Relaxed point defects in Ca3MgO4 (Cmmm)

Each is one defect in a periodic cell, named by the atoms that it adds and removes. Nearby atoms may have rearranged, and its site needn't be the most stable one. Unless it was free, the lattice is the bulk crystal's, which may come from another functional.

Fe in place of one Ca atom (Ca26FeMg9O36, charge +2, atomic moments summing to 3.9 μB), loosely relaxed in r2SCAN:
72
Lattice="0 9.3293 -3.3015 0 0 -9.9046 -9.9036 4.6647 0" pbc="T T T"
Ca -4.951 6.998 -11.554
Ca -1.661 7.043 -11.558
O -8.422 9.345 -11.569
O -4.859 9.339 -11.552
Ca -8.247 11.721 -11.58
O -1.807 9.335 -11.515
Mg -6.602 4.653 -10.027
O 0.001 1.857 -9.908
O -3.289 2.237 -9.899
Ca -3.3 4.658 -9.9
Mg -0.005 4.915 -9.919
O -6.621 6.905 -9.913
O -3.299 7.065 -9.908
Ca -6.621 9.33 -9.926
Mg -3.334 9.325 -9.928
Ca -0.052 9.341 -9.922
O -9.899 11.63 -9.922
O -6.622 11.813 -9.913
O -8.541 4.671 -8.617
Ca -1.648 2.31 -8.25
Ca -4.96 2.358 -8.25
O -1.525 4.66 -8.293
Ca -8.265 6.964 -8.269
Ca -4.976 6.971 -8.268
O -8.391 9.311 -8.321
O -4.892 9.326 -8.288
O -5.078 4.67 -8.212
Ca -1.658 7.018 -8.246
O -1.767 9.331 -8.216
Ca -8.247 11.68 -8.248
Mg -3.456 9.322 -6.796
O -3.297 2.276 -6.603
Ca -3.262 4.673 -6.591
O -6.615 6.855 -6.61
O -0.002 6.915 -6.595
O -9.899 7.075 -6.609
O -3.285 7.136 -6.596
Mg -9.902 9.327 -6.601
Ca -6.639 9.317 -6.613
O -6.603 11.715 -6.603
Mg -6.445 4.67 -6.409
Ca -4.949 2.334 -4.952
Ca -1.656 2.316 -4.956
O -8.134 4.665 -4.99
Ca -8.24 6.978 -4.959
O -4.823 9.326 -4.996
Ca -4.94 11.637 -4.954
Ca -8.251 11.684 -4.955
O -5.009 4.669 -4.917
O -1.508 4.685 -4.885
Ca -4.925 7.025 -4.938
Ca -1.636 7.031 -4.936
O -8.378 9.336 -4.913
O -1.357 9.323 -4.588
O -3.28 2.179 -3.292
O -0.002 2.36 -3.285
Ca -9.85 4.648 -3.285
Mg -6.567 4.666 -3.278
Ca -3.279 4.66 -3.281
O -6.6 6.924 -3.297
O -3.28 7.085 -3.292
Mg -9.895 9.076 -3.285
Ca -6.601 9.331 -3.307
O -6.612 11.752 -3.305
O -9.901 12.135 -3.297
Mg -3.296 9.339 -3.176
O -8.099 4.659 -1.686
O -5.042 4.656 -1.655
Ca -1.654 2.274 -1.625
O -1.478 4.65 -1.637
Ca -8.24 6.953 -1.647
Fe -9.898 4.664 -0.002

Fe in place of one Ca atom (Ca26FeMg9O36, charge -2, atomic moments summing to 2.2 μB), loosely relaxed in r2SCAN:
72
Lattice="0 9.3293 -3.3015 0 0 -9.9046 -9.9036 4.6647 0" pbc="T T T"
Ca -1.596 7.056 -11.596
O -8.336 9.317 -11.552
O -1.924 9.332 -11.591
Ca -8.301 11.716 -11.596
O -4.907 9.333 -11.533
Mg -6.631 4.661 -9.957
O -3.308 2.255 -9.914
O 0 2.565 -9.908
Ca -3.269 4.666 -9.908
Mg 0 4.678 -9.905
O -6.591 6.925 -9.914
O 0.001 6.894 -9.886
O -3.3 7.075 -9.911
Ca -6.638 9.33 -9.906
Mg -3.323 9.325 -9.924
O -6.603 11.741 -9.91
Fe -9.899 4.762 -9.379
Ca -4.95 2.334 -8.261
Ca -1.603 2.279 -8.282
O -7.984 4.663 -8.297
Ca -8.301 6.941 -8.282
Ca -4.96 6.986 -8.263
Ca -1.646 7.012 -8.255
O -1.768 9.333 -8.274
Ca -8.259 11.677 -8.255
Ca -4.952 11.659 -8.26
O -4.995 4.661 -8.237
O -1.551 4.672 -8.234
O -8.349 9.336 -8.241
O -4.86 9.323 -8.248
Ca -0.001 0.008 -6.699
O -3.301 2.246 -6.603
O 0 2.456 -6.566
Mg 0 4.646 -6.578
Mg -6.587 4.663 -6.625
Ca -3.272 4.658 -6.601
O -6.599 6.907 -6.607
O -3.307 7.046 -6.612
O 0.001 6.951 -6.594
Ca -6.632 9.322 -6.609
Mg -3.304 9.327 -6.623
O -6.598 11.71 -6.615
O -1.925 9.328 -5.067
Ca -1.646 2.319 -4.95
O -8.136 4.669 -4.976
O -1.563 4.658 -4.97
Ca -8.252 6.984 -4.952
Ca -4.946 7 -4.96
O -8.337 9.322 -4.971
O -4.912 9.328 -4.964
O -5.047 4.663 -4.942
Ca -1.613 7.051 -4.909
Ca -8.284 11.713 -4.911
Mg -3.267 9.333 -3.351
O -3.302 2.28 -3.313
Mg -6.594 4.663 -3.325
Ca -3.265 4.664 -3.299
O -6.594 6.943 -3.312
O -9.9 7.055 -3.291
O -3.305 7.073 -3.314
Mg -9.9 9.308 -3.268
Ca -6.626 9.327 -3.296
O -9.899 11.365 -3.311
O -6.591 11.735 -3.314
Ca -9.901 4.664 -3.207
O -7.969 4.662 -1.765
Ca -4.949 2.333 -1.664
O -4.984 4.67 -1.657
Ca -4.945 7.005 -1.661
Ca -1.621 2.272 -1.604
O -1.564 4.654 -1.649
Ca -8.275 6.936 -1.604

Fe in place of one Ca atom (Ca26FeMg9O36, charge -4, atomic moments summing to 2.3 μB), relaxed in r2SCAN:
72
Lattice="0 9.3293 -3.3015 0 0 -9.9046 -9.9036 4.6647 0" pbc="T T T"
Fe -0.019 9.319 -13.178
Ca -1.594 7.095 -11.632
O -8.309 9.327 -11.558
Ca -8.312 11.753 -11.627
O -4.995 9.322 -11.49
Ca -4.956 11.653 -11.542
O -2.07 9.332 -11.33
Ca -0.005 9.324 -10.056
O -3.315 2.227 -9.903
O -0.001 2.82 -9.903
Mg -6.777 4.653 -9.887
Ca -3.265 4.658 -9.918
Mg -0.016 4.758 -9.918
O -6.602 6.885 -9.895
O -0.002 6.904 -9.896
O -3.324 7.026 -9.883
Ca -6.68 9.318 -9.901
Mg -3.368 9.31 -9.858
O -6.594 11.678 -9.871
Ca -1.593 2.246 -8.321
Ca -8.329 6.904 -8.316
Ca -4.979 6.944 -8.251
O -4.836 9.312 -8.253
O -1.783 9.326 -8.252
O -4.924 4.643 -8.226
O -1.555 4.699 -8.213
Ca -1.657 7.025 -8.248
O -8.344 9.361 -8.202
Ca -8.254 11.695 -8.24
O -7.837 4.663 -8.014
Mg -3.33 9.325 -6.682
O -3.319 2.299 -6.581
Ca -3.25 4.663 -6.61
O -6.583 6.96 -6.586
O -3.317 7.034 -6.62
O -9.903 7.064 -6.596
Mg -9.901 9.325 -6.596
Ca -6.647 9.328 -6.599
O -9.901 11.603 -6.606
O -6.58 11.69 -6.625
Mg -6.564 4.673 -6.525
O -2.054 9.33 -5.192
Ca -4.95 2.331 -4.954
Ca -1.645 2.298 -4.965
O -1.556 4.633 -5.009
O -8.115 4.668 -4.951
O -5.065 4.681 -4.956
Ca -8.244 6.971 -4.957
Ca -4.922 7.049 -4.958
O -8.339 9.298 -4.997
O -4.968 9.352 -4.973
Ca -1.577 7.086 -4.888
Ca -8.306 11.744 -4.886
Mg -6.534 4.682 -3.354
O -3.306 2.309 -3.335
Ca -3.22 4.674 -3.311
O -6.577 6.969 -3.324
O -9.898 7.081 -3.301
O -3.303 7.104 -3.313
Mg -9.887 9.238 -3.252
Ca -6.636 9.335 -3.291
Mg -3.144 9.338 -3.324
O -9.9 11.18 -3.307
O -6.589 11.771 -3.305
Ca -9.894 4.667 -3.158
O -7.825 4.661 -1.88
Ca -4.946 2.345 -1.666
O -4.897 4.671 -1.724
O -1.59 4.665 -1.658
Ca -4.951 6.995 -1.651
Ca -1.593 2.242 -1.574
Ca -8.306 6.899 -1.572

Fe in place of one Ca atom (Ca26FeMg9O36, charge -3, atomic moments summing to 2.9 μB), relaxed in r2SCAN:
72
Lattice="0 9.3293 -3.3015 0 0 -9.9046 -9.9036 4.6647 0" pbc="T T T"
Ca -1.597 7.071 -11.612
O -8.318 9.319 -11.551
Ca -8.301 11.728 -11.609
Ca -4.953 11.656 -11.553
O -4.965 9.327 -11.522
O -2.039 9.335 -11.474
Ca -0.002 9.326 -10.019
O -3.313 2.241 -9.908
O -0.005 2.734 -9.905
Mg -6.64 4.656 -9.939
Ca -3.251 4.664 -9.909
Mg -0.001 4.719 -9.902
O -6.591 6.908 -9.907
O 0 6.888 -9.885
O -3.305 7.053 -9.895
Ca -6.656 9.324 -9.905
Mg -3.338 9.321 -9.91
O -6.6 11.709 -9.891
Fe -9.9 4.678 -9.587
Ca -1.601 2.271 -8.296
Ca -8.312 6.927 -8.3
Ca -4.966 6.966 -8.259
O -4.843 9.318 -8.253
O -1.777 9.329 -8.269
Ca -4.952 11.661 -8.262
O -7.87 4.662 -8.171
O -4.948 4.651 -8.239
O -1.551 4.691 -8.209
Ca -1.649 7.021 -8.245
O -8.344 9.353 -8.217
Ca -8.258 11.688 -8.243
Mg -3.328 9.328 -6.666
O -3.311 2.275 -6.592
Mg -6.575 4.666 -6.603
Ca -3.262 4.663 -6.603
Mg -0.002 4.652 -6.581
O -6.593 6.934 -6.601
O -3.314 7.036 -6.617
O -9.903 7.091 -6.579
Ca -6.641 9.325 -6.602
O -9.902 11.627 -6.588
O -6.587 11.695 -6.625
O -2.049 9.33 -5.137
Ca -1.646 2.306 -4.956
O -1.563 4.644 -4.986
O -8.125 4.667 -4.971
Ca -8.249 6.973 -4.954
Ca -4.938 7.024 -4.964
O -8.347 9.306 -4.989
O -4.959 9.34 -4.957
O -5.061 4.672 -4.949
Ca -1.602 7.072 -4.892
Ca -8.286 11.729 -4.896
Mg -6.564 4.677 -3.359
O -3.308 2.302 -3.329
Ca -3.246 4.672 -3.298
O -6.586 6.956 -3.32
O -9.9 7.062 -3.288
O -3.308 7.088 -3.317
Mg -9.896 9.269 -3.259
Ca -6.644 9.332 -3.295
Mg -3.254 9.337 -3.343
O -9.895 11.248 -3.31
O -6.586 11.753 -3.313
Ca -9.9 4.67 -3.164
O -7.845 4.66 -1.831
Ca -4.948 2.337 -1.669
O -4.929 4.67 -1.663
O -1.581 4.657 -1.658
Ca -4.944 6.999 -1.657
Ca -1.615 2.257 -1.587
Ca -8.286 6.915 -1.582

Fe in place of one Ca atom (Ca26FeMg9O36, charge -1, atomic moments summing to 3 μB), loosely relaxed in r2SCAN:
72
Lattice="0 9.3293 -3.3015 0 0 -9.9046 -9.9036 4.6647 0" pbc="T T T"
Ca -1.633 7.062 -11.583
O -8.397 9.327 -11.553
Ca -8.264 11.721 -11.583
O -4.907 9.331 -11.542
O -1.893 9.335 -11.48
O -0.001 2.191 -9.907
O -3.302 2.251 -9.906
Mg -6.646 4.66 -9.905
Ca -3.281 4.663 -9.913
Mg -0.001 4.795 -9.921
O -6.601 6.919 -9.905
O -3.303 7.056 -9.899
Ca -6.627 9.328 -9.91
Mg -3.311 9.323 -9.901
O -9.901 11.593 -9.908
O -6.6 11.72 -9.898
Ca -1.629 2.286 -8.277
O -1.522 4.663 -8.276
Ca -8.275 6.948 -8.279
Ca -4.96 6.993 -8.252
Ca -1.65 7.019 -8.251
O -8.377 9.328 -8.279
O -4.86 9.329 -8.254
O -1.749 9.329 -8.251
Ca -4.947 2.334 -8.249
O -8.007 4.666 -8.178
O -4.989 4.665 -8.242
Ca -8.252 11.685 -8.249
Ca 0 0.003 -6.688
O -3.3 2.274 -6.596
Mg -6.591 4.663 -6.601
Ca -3.272 4.663 -6.6
O -6.601 6.937 -6.596
O -9.902 7.072 -6.601
O -3.3 7.053 -6.609
Mg -9.902 9.328 -6.602
Ca -6.629 9.326 -6.605
Mg -3.311 9.328 -6.605
O -9.902 11.584 -6.604
O -6.601 11.716 -6.61
Ca -9.901 13.988 -6.516
Ca -4.949 2.334 -4.952
Ca -1.65 2.311 -4.956
O -8.151 4.666 -4.953
O -5.041 4.667 -4.953
Ca -8.25 6.976 -4.955
Ca -4.942 7.004 -4.953
O -4.911 9.332 -4.963
O -1.894 9.328 -5.027
O -1.524 4.668 -4.926
Ca -1.625 7.047 -4.927
O -8.378 9.332 -4.928
Ca -8.272 11.709 -4.929
O -3.3 2.27 -3.307
O 0.001 2.399 -3.298
Mg -6.589 4.667 -3.304
Ca -3.275 4.661 -3.296
O -6.599 6.934 -3.306
O -3.299 7.071 -3.301
Mg -9.9 9.197 -3.285
Ca -6.62 9.327 -3.292
Mg -3.255 9.33 -3.3
O -6.599 11.74 -3.3
O -9.899 11.801 -3.298
Ca -4.953 2.333 -1.655
O -8.007 4.659 -1.725
O -4.994 4.665 -1.663
O -1.504 4.668 -1.653
Ca -4.951 6.998 -1.651
Ca -1.636 2.274 -1.621
Ca -8.267 6.932 -1.622
Fe 0.001 -0.001 -0.003

Fe in place of one Ca atom (Ca26FeMg9O36, charge +1, atomic moments summing to 4.8 μB), relaxed in r2SCAN:
72
Lattice="0 9.3293 -3.3015 0 0 -9.9046 -9.9036 4.6647 0" pbc="T T T"
Ca -4.964 7.003 -11.552
Ca -1.654 6.984 -11.553
O -1.747 9.32 -11.561
Ca -8.261 11.668 -11.56
O -8.348 9.338 -11.549
O -4.868 9.324 -11.542
O -3.282 2.244 -9.907
Ca -9.892 4.665 -9.899
Mg -6.614 4.67 -9.891
Ca -3.3 4.657 -9.904
O -3.323 7.063 -9.908
Mg -9.891 9.315 -9.888
Ca -6.608 9.327 -9.9
Mg -3.299 9.326 -9.908
O -9.887 11.57 -9.899
O -6.617 11.748 -9.916
O -6.751 6.933 -9.763
O -9.749 7.058 -9.76
Ca -4.943 2.329 -8.255
Ca -1.633 2.325 -8.257
O -5.068 4.669 -8.253
O -1.532 4.656 -8.26
O -8.161 4.838 -8.253
Fe -8.253 6.994 -8.257
Ca -4.967 6.999 -8.257
Ca -1.657 6.996 -8.26
O -8.344 9.148 -8.262
O -4.853 9.334 -8.256
O -1.732 9.33 -8.272
Ca -8.243 11.649 -8.256
O -6.755 6.93 -6.755
O -9.753 7.055 -6.751
O -3.277 2.26 -6.607
Ca -9.897 4.661 -6.615
Mg -6.614 4.674 -6.626
Ca -3.298 4.666 -6.61
O -3.319 7.079 -6.607
Mg -9.889 9.318 -6.621
Ca -6.612 9.323 -6.616
Mg -3.314 9.328 -6.611
O -9.893 11.552 -6.622
O -6.602 11.722 -6.614
Ca -9.902 13.981 -6.604
Ca -4.947 2.34 -4.961
Ca -1.637 2.322 -4.961
O -8.156 4.65 -4.964
O -1.536 4.645 -4.968
O -5.064 4.683 -4.971
Ca -8.252 6.989 -4.964
Ca -4.961 7.004 -4.962
Ca -1.648 6.991 -4.957
O -8.349 9.319 -4.962
O -4.87 9.326 -4.974
Ca -8.253 11.659 -4.956
O -1.731 9.329 -4.937
O -3.278 2.261 -3.306
Mg -6.607 4.665 -3.305
Ca -3.3 4.661 -3.305
O -6.607 6.925 -3.306
O -9.897 7.064 -3.303
O -3.322 7.062 -3.303
Mg -9.896 9.324 -3.305
Ca -6.601 9.337 -3.305
Mg -3.288 9.325 -3.299
O -9.902 11.595 -3.296
O -6.612 11.765 -3.29
Ca -4.951 2.335 -1.652
Ca -1.64 2.321 -1.648
O -1.536 4.641 -1.639
O -8.153 4.669 -1.647
O -5.064 4.68 -1.64
Ca -8.251 6.999 -1.645

Fe in place of one Ca atom (Ca26FeMg9O36, charge +4, atomic moments summing to 3.8 μB), relaxed in r2SCAN:
72
Lattice="0 9.3293 -3.3015 0 0 -9.9046 -9.9036 4.6647 0" pbc="T T T"
Ca -1.658 6.976 -11.551
O -1.741 9.317 -11.558
Ca -8.276 11.624 -11.556
O -8.357 9.331 -11.525
O -4.883 9.323 -11.538
O -3.272 2.239 -9.903
Mg -6.588 4.634 -9.918
Ca -3.302 4.656 -9.903
Mg -0.016 4.689 -9.912
O -3.336 7.07 -9.904
Ca -6.592 9.347 -9.898
Mg -3.301 9.327 -9.906
Ca -0.009 9.304 -9.918
O -9.875 11.557 -9.89
O -6.63 11.76 -9.924
O -9.607 7.028 -9.625
O -6.892 6.966 -9.626
Ca -4.937 2.333 -8.253
Ca -1.631 2.318 -8.258
O -1.499 4.647 -8.267
O -8.186 5.029 -8.257
Fe -8.251 6.993 -8.257
Ca -4.968 7.006 -8.256
Ca -1.665 6.992 -8.26
O -8.319 8.962 -8.257
O -4.86 9.337 -8.258
O -1.717 9.332 -8.279
Ca -8.23 11.694 -8.259
O -5.102 4.678 -8.246
O -9.61 7.022 -6.89
O -6.896 6.961 -6.89
O -3.264 2.254 -6.61
Mg -6.582 4.631 -6.599
Ca -3.298 4.668 -6.612
Mg -0.013 4.689 -6.597
O -3.329 7.085 -6.609
Ca -6.601 9.344 -6.611
Mg -3.322 9.316 -6.61
O -9.877 11.517 -6.632
O -6.606 11.725 -6.617
Ca -9.901 13.98 -6.603
Ca -4.941 2.348 -4.963
O -1.515 4.625 -4.988
O -8.145 4.658 -4.99
O -5.084 4.703 -4.991
Ca -8.252 6.989 -4.959
Ca -1.651 6.986 -4.959
O -8.365 9.317 -4.98
O -4.88 9.328 -4.983
Ca -8.252 11.66 -4.956
Ca -1.668 2.31 -4.935
Ca -4.931 7.017 -4.936
O -1.72 9.327 -4.93
O -3.284 2.262 -3.305
Mg 0 4.639 -3.31
Mg -6.602 4.683 -3.301
Ca -3.301 4.661 -3.303
O -6.605 6.932 -3.303
O -9.898 7.055 -3.307
O -3.317 7.062 -3.304
Ca -6.602 9.335 -3.309
Mg -3.278 9.336 -3.297
Ca -0.001 9.308 -3.3
O -9.898 11.592 -3.295
O -6.628 11.799 -3.279
Ca -1.669 2.309 -1.672
Ca -8.25 7.002 -1.652
Ca -4.932 7.015 -1.673
Ca -4.949 2.34 -1.649
O -1.516 4.622 -1.619
O -8.139 4.674 -1.629
O -5.087 4.7 -1.62

Fe in place of one Ca atom (Ca26FeMg9O36, charge +3, atomic moments summing to 2.9 μB), loosely relaxed in r2SCAN:
72
Lattice="0 9.3293 -3.3015 0 0 -9.9046 -9.9036 4.6647 0" pbc="T T T"
O -1.737 9.321 -11.56
Ca -8.272 11.615 -11.565
Ca -1.653 6.981 -11.549
O -8.357 9.325 -11.524
O -4.881 9.325 -11.533
O -3.267 2.235 -9.907
Mg -6.588 4.61 -9.925
Ca -3.304 4.652 -9.898
Mg -0.02 4.696 -9.914
O -3.338 7.056 -9.906
Mg -3.3 9.324 -9.907
Ca -0.014 9.298 -9.913
Ca -6.587 9.351 -9.904
O -9.868 11.553 -9.893
O -6.635 11.761 -9.921
O -9.607 7.023 -9.622
O -6.892 6.964 -9.625
Ca -4.938 2.336 -8.256
Ca -1.645 2.322 -8.256
O -1.494 4.644 -8.264
O -8.183 5.022 -8.254
Fe -8.252 6.993 -8.257
Ca -4.956 7.007 -8.258
Ca -1.661 6.995 -8.257
O -8.321 8.965 -8.259
O -4.865 9.337 -8.256
O -1.719 9.335 -8.282
O -5.107 4.685 -8.249
Ca -8.233 11.704 -8.25
O -9.611 7.022 -6.89
O -6.896 6.962 -6.892
O -3.263 2.261 -6.609
Mg -6.58 4.624 -6.6
Ca -3.296 4.663 -6.617
Mg -0.011 4.71 -6.589
O -3.334 7.083 -6.606
Mg -3.336 9.31 -6.614
Ca 0 9.31 -6.602
Ca -6.598 9.353 -6.603
O -9.878 11.532 -6.634
O -6.606 11.719 -6.62
Ca -4.945 2.35 -4.964
O -1.522 4.628 -4.983
O -8.146 4.665 -4.99
O -5.079 4.709 -4.993
Ca -8.251 6.993 -4.95
Ca -1.638 6.99 -4.963
O -8.363 9.31 -4.981
O -4.881 9.329 -4.98
Ca -8.254 11.661 -4.955
Ca -1.678 2.311 -4.934
Ca -4.924 7.023 -4.929
O -1.721 9.333 -4.931
O -3.287 2.263 -3.305
Mg -0.003 4.641 -3.315
Mg -6.597 4.68 -3.296
Ca -3.3 4.656 -3.304
O -6.605 6.932 -3.304
O -9.899 7.053 -3.305
O -3.313 7.054 -3.305
Ca -6.601 9.337 -3.307
Mg -3.265 9.338 -3.297
Ca -0.002 9.295 -3.308
O -9.899 11.595 -3.289
O -6.626 11.781 -3.278
Ca -1.679 2.31 -1.679
Ca -8.251 6.999 -1.66
Ca -4.924 7.021 -1.676
Ca -4.957 2.344 -1.647
O -1.52 4.622 -1.617
O -8.14 4.682 -1.628
O -5.079 4.704 -1.626

Fe in place of one Ca atom (Ca53FeMg18O72, atomic moments summing to 3.9 μB), relaxed in r2SCAN:
144
Lattice="9.9036 -4.6647 6.6031 9.9036 4.6647 -6.6031 -6.6024 9.3293 6.6031" pbc="T T T"
O 8.164 4.671 -4.949
O 6.588 2.411 -3.287
O 13.204 2.408 -3.304
Mg 6.612 4.664 -3.303
Ca 9.939 4.689 -3.327
O 6.62 6.918 -3.303
Ca 8.253 2.339 -1.653
Ca 11.554 2.334 -1.652
Ca 14.857 2.337 -1.652
O 8.166 4.673 -1.668
O 11.649 4.665 -1.65
Ca 8.272 6.997 -1.67
Ca 4.933 2.333 -1.633
O 5.038 4.656 -1.634
Ca 4.952 6.99 -1.648
O 4.853 9.328 -1.648
Mg 3.281 0.01 0.04
Ca 6.601 0 0
Mg 16.517 0.004 0.002
Ca 0.039 0.051 0.033
O 9.9 2.256 0.001
O 16.518 2.259 0.001
O 6.584 2.411 0.001
O 13.208 2.409 0
Ca 3.266 4.641 0.024
Mg 6.593 4.665 0.001
Ca 9.904 4.663 -0.006
Mg 13.206 4.664 -0.003
O 6.617 6.918 -0.015
O 3.298 7.06 0.003
O 9.908 7.071 -0.018
Mg 3.302 9.331 0.003
Ca 6.606 9.328 -0.004
O 3.307 11.603 0.011
O 3.187 2.237 0.105
O 4.857 0 1.647
O 8.351 0 1.65
Ca -1.618 2.337 1.642
Ca 14.865 2.332 1.65
O 1.515 4.61 1.641
O 5.04 4.658 1.646
O 8.15 4.664 1.646
Ca 1.647 6.99 1.648
Ca 4.952 6.989 1.647
Ca 8.257 6.996 1.646
Ca 11.557 6.997 1.646
O 4.852 9.332 1.647
O 8.353 9.329 1.647
O 11.457 -0.001 1.651
O 14.958 0.001 1.656
O 1.786 0.055 1.659
Fe 1.651 2.332 1.651
Ca 4.92 2.327 1.659
Ca 8.244 2.333 1.651
Ca 11.554 2.332 1.651
O 11.651 4.665 1.651
O 14.759 4.665 1.651
O 1.75 9.327 1.654
Ca 1.651 11.669 1.655
Ca 4.955 11.669 1.653
O 0.114 2.428 3.196
O 9.905 -2.255 3.309
Mg 3.285 0.032 3.275
Ca 6.602 -0.001 3.303
Mg 9.903 0 3.304
Ca 13.205 0.002 3.307
O 3.259 2.222 3.268
O 9.901 2.256 3.301
O 6.591 2.406 3.299
O 13.209 2.408 3.301
Ca 3.262 4.614 3.267
Ca -3.3 4.665 3.3
Mg 0.02 4.655 3.261
Mg 6.591 4.661 3.299
Ca 9.903 4.666 3.302
Mg 13.206 4.666 3.303
O 0.001 6.921 3.295
O 6.604 6.918 3.296
O 13.206 6.921 3.303
O 3.296 7.056 3.29
O 9.908 7.076 3.301
Ca -0.003 9.331 3.304
Mg 3.3 9.328 3.297
Ca 6.602 9.33 3.3
Mg 9.907 9.331 3.303
O 3.305 11.598 3.299
Ca 1.66 2.328 4.93
Ca 4.944 2.329 4.945
O -1.544 4.655 4.939
O 1.552 4.659 4.944
O 5.039 4.655 4.938
Ca 1.652 6.992 4.946
Ca 4.945 6.985 4.942
O 1.75 9.331 4.949
O 4.851 9.326 4.948
Ca 8.261 -2.329 4.958
Ca 11.545 -2.327 4.974
O 4.853 0.003 4.951
O 8.353 -0.004 4.952
O 11.46 0 4.951
Ca 8.252 2.328 4.952
Ca 11.554 2.331 4.953
O 8.152 4.663 4.952
O 11.656 4.668 4.957
Ca -4.953 7.002 4.958
Ca -1.65 6.997 4.952
Ca 8.253 6.997 4.952
Ca 11.561 7.008 4.962
O -1.758 9.339 4.964
O 8.354 9.331 4.952
O 11.468 9.339 4.965
O 9.946 -2.222 6.636
Ca 6.604 0.001 6.601
Mg 9.92 -0.032 6.628
O 3.301 2.255 6.595
O 9.904 2.256 6.604
O 6.596 2.411 6.598
Mg 0.004 4.664 6.593
Ca 3.302 4.664 6.596
Mg 6.6 4.663 6.602
Ca 9.904 4.665 6.604
O 0.001 6.919 6.6
O 6.599 6.918 6.602
O -3.302 7.074 6.609
O 3.301 7.073 6.601
O 9.903 7.075 6.608
Mg 3.301 9.328 6.601
Ca 6.603 9.328 6.602
O 8.349 0 8.256
Ca 4.95 2.334 8.253
Ca 8.251 2.334 8.251
O 1.553 4.663 8.251
O 5.051 4.666 8.256
O 8.153 4.666 8.257
Ca -1.648 6.996 8.256
Ca 1.653 6.996 8.254
Ca 4.949 6.997 8.257
Ca 8.249 6.998 8.259
O 6.603 2.411 9.907
Ca 3.302 4.666 9.911
Mg 6.599 4.666 9.914
O 0.007 6.919 9.909
O 6.598 6.923 9.921
O 5.051 4.671 11.563

Fe in place of one Ca atom (Ca26FeMg9O36, charge +3, atomic moments summing to 3 μB), relaxed in HSE06:
72
Lattice="0 9.3293 -3.3015 0 0 -9.9046 -9.9036 4.6647 0" pbc="T T T"
Ca -1.652 6.987 -11.553
O -1.735 9.323 -11.558
Ca -8.266 11.597 -11.565
O -8.355 9.32 -11.527
O -4.886 9.317 -11.532
O -3.266 2.239 -9.909
Mg -6.585 4.601 -9.933
Ca -3.303 4.655 -9.898
Mg -0.024 4.708 -9.921
O -3.339 7.056 -9.908
Ca -6.594 9.342 -9.899
Mg -3.299 9.325 -9.908
Ca -0.006 9.309 -9.916
O -9.87 11.563 -9.896
O -6.633 11.755 -9.918
O -9.611 7.032 -9.62
O -6.893 6.958 -9.62
Ca -4.939 2.328 -8.255
Ca -1.643 2.323 -8.255
O -5.102 4.675 -8.25
O -1.499 4.652 -8.264
O -8.175 5.024 -8.255
Fe -8.254 6.994 -8.257
Ca -4.959 7.005 -8.258
Ca -1.661 7.001 -8.259
O -8.33 8.966 -8.259
O -4.865 9.335 -8.257
O -1.715 9.342 -8.283
Ca -8.236 11.723 -8.25
O -9.612 7.029 -6.893
O -6.896 6.955 -6.895
O -3.261 2.263 -6.605
Mg -6.577 4.614 -6.593
Ca -3.297 4.662 -6.616
Mg -0.016 4.721 -6.581
O -3.335 7.079 -6.604
Ca -6.603 9.346 -6.608
Mg -3.335 9.309 -6.615
O -9.883 11.538 -6.632
O -6.606 11.716 -6.622
Ca -9.9 13.98 -6.603
Ca -4.946 2.341 -4.96
O -1.523 4.631 -4.982
O -8.148 4.671 -4.987
O -5.076 4.703 -4.99
Ca -8.252 6.996 -4.956
Ca -1.639 6.996 -4.957
O -8.361 9.315 -4.977
O -4.883 9.319 -4.98
Ca -8.252 11.661 -4.956
Ca -4.958 11.662 -4.954
Ca -1.688 2.314 -4.922
Ca -4.912 7.015 -4.918
O -1.718 9.339 -4.931
O -3.292 2.266 -3.304
Mg 0 4.644 -3.315
Mg -6.6 4.677 -3.295
Ca -3.3 4.657 -3.304
O -6.603 6.931 -3.304
O -9.901 7.054 -3.305
O -3.308 7.052 -3.306
Ca -6.603 9.334 -3.307
Mg -3.264 9.338 -3.296
O -9.896 11.598 -3.289
O -6.621 11.777 -3.281
Ca -9.901 13.969 -3.304
Ca -1.69 2.314 -1.691
Ca -8.252 6.995 -1.653
Ca -4.913 7.015 -1.688
O -1.523 4.625 -1.62
O -8.142 4.676 -1.632
O -5.077 4.697 -1.627
